Relaxed structures from a DFT study of an interstitial N2 molecule in amorphous In-Zn oxide (In:Zn = 2:1)

They can include metastable forms and reference structures, such as a clean host or a free molecule. Learned potentials proposed many of the starting structures, and made any amorphous part.

A periodic cell (In48N2O96Zn24), relaxed in r2SCAN:
170
Lattice="12.9793 0 0 0 12.9793 0 0 0 12.9793" pbc="T T T"
O 10.547 5.209 0.092
In 7.388 1.59 0.23
Zn 10.341 3.294 0.386
O 0.322 1.802 0.514
In 4.261 7.679 0.537
In 12.532 11.035 0.462
O 4.716 5.663 0.647
In 10.303 8.687 0.576
O 10.91 12.509 0.564
Zn 7.663 6.851 0.744
O 2.167 7.051 0.661
O 12.051 7.32 0.811
Zn 7.103 9.984 0.813
O 8.958 10.459 0.781
O 5.292 1.39 0.922
O 8.521 3.109 0.984
In 2.667 4.934 1.06
O 6.287 8.23 1.076
O 3.97 9.725 1.133
Zn 1.863 0.609 1.286
O 7.76 0.128 1.708
In 5.664 12.415 1.817
Zn 0.685 7.394 1.95
O 9.266 7.417 1.937
O 11.4 9.932 1.893
O 0.744 12.055 1.923
In 0.259 3.239 2.003
In 2.295 10.557 2.026
O 11.173 3.776 2.194
In 10.84 5.965 2.225
In 9.725 11.927 2.268
O 3.485 12.493 2.252
O 2.1 2.108 2.529
O 1.012 5.186 2.524
O 7.255 5.757 2.523
Zn 8.263 4.123 2.554
O 3.86 4.137 2.744
O 6.426 10.655 2.712
In 4.207 2.075 2.762
In 5.234 5.656 2.808
O 3.945 7.339 2.933
In 5.074 9.119 2.938
O 1.156 9.022 3.032
O 9.898 0.867 3.375
O 12.139 7.125 3.515
Zn 12.796 12.841 3.497
O 5.705 0.784 3.572
O 12.668 1.86 3.616
In 7.783 0.946 3.791
In 12.059 9.386 3.758
In 8.337 7.201 3.899
In 10.735 2.671 4.015
O 9.603 5.499 4.025
O 3.492 10.24 4.003
O 11.417 11.588 3.958
O 8.566 11.79 4.054
Zn 3.145 12.397 4.141
O 8.334 3.051 4.178
Zn 2.58 8.25 4.273
O 6.461 8.261 4.312
In 0.416 5.727 4.483
In 7.438 10.193 4.596
O 9.179 8.987 4.686
In 1.386 2.163 4.827
O 5.527 5.064 4.819
O 1.286 12.945 4.838
O 3.535 2.128 4.855
O 11.919 4.256 5.016
Zn 7.638 4.526 5.302
In 10.114 12.531 5.333
O 1.652 4.295 5.415
In 3.74 4.167 5.553
O 1.412 7.238 5.637
O 3.943 8.243 5.824
O 12.028 9.327 5.798
O 10.74 1.535 5.917
O 7.664 6.376 5.889
O 8.128 0.573 6.033
N 6.07 2.115 5.989
In 5.601 6.937 5.957
O 3.53 12.341 6.037
In 10.439 5.204 6.054
In 4.053 10.304 6.137
O 6.225 10.74 6.221
N 6.395 3.11 6.326
Zn 4.101 1.182 6.497
In 10.11 9.165 6.552
Zn 0.484 8.627 6.797
In 1.444 12.171 6.801
O 10.183 7.063 6.928
O 0.806 2.274 6.99
O 8.877 4.079 6.981
O 4.109 5.676 7.022
Zn 2.815 7.109 7.034
O 1.878 10.106 7.027
O 9.929 11.237 6.967
Zn 6.814 12.586 7.087
In 9.138 2.023 7.229
Zn 0.679 4.311 7.233
Zn 12.101 1.445 7.291
O 3.574 2.933 7.356
Zn 8.091 7.131 7.641
O 12.57 12.569 7.646
O 5.315 0.618 7.902
O 11.825 4.79 7.864
O 6.04 7.637 7.913
O 8.45 9.137 8.021
In 6.4 9.73 8.234
O 4.361 10.437 8.289
O 0.043 7.731 8.492
O 2.267 0.033 8.637
O 10.812 1.939 8.693
In 2.093 2.159 8.729
O 1.872 4.874 8.727
In 11.148 6.693 8.743
In 4.096 4.448 8.804
Zn 8.041 4.504 8.848
O 7.095 11.656 8.813
O 8.018 1.422 8.883
O 6.212 3.932 8.856
O 2.935 7.796 8.905
In 9.149 11.236 8.858
In 2.454 9.822 9.104
In 4.21 12.37 9.221
O 8.73 6.385 9.374
Zn 1.371 6.579 9.449
In 6.064 1.955 9.479
O 10.543 8.623 9.49
In 12.54 12.324 9.654
In 11.569 3.59 9.752
O 0.589 10.466 9.771
In 4.877 7.57 9.874
O 3.787 2.477 10.012
O 0.491 2.522 10.104
O 10.458 12.403 10.096
O 9.293 3.765 10.186
In 8.51 8.455 10.323
O 6.409 8.894 10.269
In 9.447 1.533 10.399
In 12.318 8.976 10.412
O 11.462 5.566 10.524
O 4.503 5.652 10.475
O 5.431 0.241 10.694
O 3.3 11.077 10.699
O 8.48 10.556 10.777
O 0.625 7.437 11.144
Zn 6.908 11.917 11.05
In 9.237 5.519 11.431
O 6.259 2.69 11.642
O 3.821 8.465 11.596
Zn 1.889 11.896 11.722
O 0.012 12.498 11.65
O 8.326 0.327 11.756
O 10.91 2.313 11.751
In 1.487 2.674 11.932
In 4.361 1.62 12.01
In 5.543 4.64 11.966
O 11.329 9.948 12.04
In 9.735 11.574 12.05
O 9.166 7.626 12.103
Zn 4.48 10.291 12.12
Zn 1.881 8.443 12.239
O 7.329 5.615 12.261
In 12.49 5.944 12.316
O 2.529 0.676 12.354
Zn 11.918 0.908 12.567
O 3.356 3.453 12.629
O 5.999 11.289 12.773
O 0.786 4.437 12.913
O 1.458 10.234 12.93

A periodic cell (In48N2O96Zn24), relaxed in HSE06:
170
Lattice="12.9793 0 0 0 12.9793 0 0 0 12.9793" pbc="T T T"
O 10.531 5.201 0.096
In 7.354 1.548 0.199
Zn 10.338 3.292 0.382
O 0.307 1.812 0.53
In 4.257 7.691 0.535
In 12.527 11.017 0.479
O 4.714 5.691 0.597
In 10.297 8.666 0.598
O 10.903 12.48 0.562
O 2.164 7.045 0.655
Zn 7.655 6.856 0.761
O 12.027 7.29 0.821
Zn 7.095 10.001 0.815
O 8.966 10.451 0.797
O 5.275 1.358 0.892
O 8.509 3.046 0.926
In 2.666 4.934 1
O 6.283 8.239 1.078
O 3.964 9.728 1.126
Zn 1.864 0.604 1.287
O 7.747 0.127 1.711
In 5.649 12.425 1.826
Zn 0.677 7.385 1.938
O 11.421 9.889 1.893
O 0.746 12.041 1.926
In 0.267 3.233 2.025
O 9.264 7.385 1.968
In 2.294 10.547 2.015
O 11.172 3.784 2.207
In 10.825 5.947 2.265
In 9.697 11.947 2.258
O 3.485 12.472 2.258
Zn 8.143 4.059 2.445
O 1.048 5.148 2.532
O 2.095 2.075 2.557
O 3.907 4.094 2.566
O 7.227 5.722 2.561
O 6.402 10.67 2.714
In 4.196 2.075 2.771
In 5.187 5.66 2.784
O 3.937 7.364 2.89
In 5.071 9.123 2.927
O 1.158 9.023 3.022
O 9.899 0.856 3.377
O 12.163 7.097 3.504
Zn 12.798 12.836 3.507
O 5.717 0.825 3.555
O 12.672 1.866 3.633
In 12.086 9.381 3.748
In 7.788 0.944 3.787
In 8.309 7.202 3.918
O 11.411 11.58 3.948
In 10.737 2.662 4.014
O 3.49 10.23 4.004
O 8.38 3.052 4.097
O 9.609 5.55 4.144
O 8.557 11.786 4.051
Zn 3.117 12.376 4.141
Zn 2.588 8.255 4.273
O 6.45 8.271 4.299
In 0.44 5.715 4.469
In 7.417 10.197 4.583
O 9.13 8.982 4.709
In 1.39 2.161 4.84
O 5.31 5.166 4.788
O 3.529 2.174 4.864
O 1.28 12.95 4.864
O 11.927 4.258 4.997
Zn 7.923 4.565 5.255
In 10.107 12.515 5.319
O 1.634 4.294 5.437
In 3.696 4.192 5.639
O 1.418 7.233 5.635
O 3.943 8.258 5.83
O 12.006 9.283 5.774
O 10.742 1.504 5.918
O 7.61 6.357 5.896
O 8.123 0.597 6.018
N 6.085 2.267 5.973
In 5.576 6.926 5.96
O 3.54 12.339 6.027
In 10.543 5.221 6.118
In 4.062 10.309 6.136
N 6.434 3.266 6.237
O 6.227 10.737 6.213
Zn 4.109 1.195 6.487
In 10.095 9.159 6.533
Zn 0.473 8.627 6.794
In 1.467 12.181 6.816
O 0.815 2.272 7.006
O 8.962 4.061 6.982
Zn 2.826 7.128 7.046
O 10.178 7.066 6.968
O 1.872 10.12 7.036
O 9.94 11.23 6.965
O 4.107 5.69 7.103
Zn 6.815 12.588 7.067
In 9.156 2.003 7.235
Zn 12.109 1.431 7.296
Zn 0.71 4.307 7.274
O 3.569 2.935 7.381
Zn 8.078 7.13 7.644
O 12.611 12.573 7.681
O 5.335 0.633 7.882
O 11.852 4.811 7.89
O 6.035 7.666 7.894
O 8.468 9.143 8.031
In 6.411 9.733 8.226
O 4.37 10.451 8.281
O 0.032 7.734 8.496
O 2.317 0.047 8.612
O 10.821 1.941 8.7
In 2.098 2.15 8.745
O 6.225 3.912 8.842
In 4.106 4.439 8.839
O 1.888 4.886 8.759
In 11.149 6.708 8.775
O 7.11 11.652 8.793
O 8.036 1.443 8.891
Zn 8.056 4.482 8.853
O 2.929 7.832 8.921
In 9.146 11.213 8.85
In 2.457 9.85 9.097
In 4.236 12.379 9.201
O 8.704 6.382 9.393
In 6.07 1.953 9.467
Zn 1.369 6.597 9.459
O 10.543 8.595 9.552
In 12.507 12.278 9.664
In 11.565 3.587 9.76
O 0.582 10.448 9.776
In 4.87 7.585 9.859
O 3.801 2.471 9.996
O 0.501 2.551 10.106
O 10.445 12.371 10.087
O 9.312 3.766 10.198
O 6.416 8.882 10.247
In 8.505 8.449 10.339
In 9.456 1.529 10.402
In 12.319 8.973 10.439
O 11.461 5.556 10.531
O 4.571 5.665 10.462
O 5.433 0.252 10.676
O 3.298 11.092 10.68
O 8.481 10.548 10.773
Zn 6.912 11.922 11.05
O 0.602 7.435 11.159
In 9.239 5.521 11.436
O 6.233 2.696 11.642
O 3.825 8.466 11.597
O 0 12.489 11.64
O 8.336 0.316 11.748
Zn 1.882 11.901 11.716
O 10.909 2.288 11.751
In 1.45 2.675 11.943
In 4.337 1.638 11.992
In 5.578 4.657 11.96
In 9.738 11.544 12.049
O 9.146 7.631 12.126
O 11.329 9.938 12.06
Zn 4.468 10.299 12.115
Zn 1.884 8.437 12.236
O 7.365 5.577 12.31
In 12.467 5.934 12.327
O 2.515 0.684 12.35
Zn 11.918 0.889 12.58
O 3.31 3.453 12.576
O 5.997 11.291 12.766
O 0.765 4.441 12.914
O 1.448 10.235 12.93
